Relaxed crystal structures

Pb4ZrTi3O12 (I4mm), relaxed in r2SCANh:
{"group": "I4mm", "cell": {"a": 7.847, "c": 8.672}, "sites": [["Pb", "8c", 0.2408, 0.2408, 0], ["Zr", "2a", 0, 0, 0.2859], ["Ti", "2a", 0, 0, 0.7705], ["Ti", "4b", 0, 0.5, 0.275], ["O", "2a", 0, 0, 0.0608], ["O", "2a", 0, 0, 0.569], ["O", "4b", 0, 0.5, 0.0752], ["O", "8d", 0.2481, 0, 0.8196], ["O", "8d", 0.2602, 0, 0.3273]]}

Bi2MgTiO6 (R3), relaxed in r2SCANh:
{"group": "R3", "cell": {"a": 5.578, "c": 13.96}, "sites": [["Bi", "3a", 0, 0, 0], ["Bi", "3a", 0, 0, 0.4934], ["Mg", "3a", 0, 0, 0.7157], ["Ti", "3a", 0, 0, 0.2161], ["O", "9b", 0.1072, 0.3626, 0.781], ["O", "9b", 0.1139, 0.7748, 0.278]]}
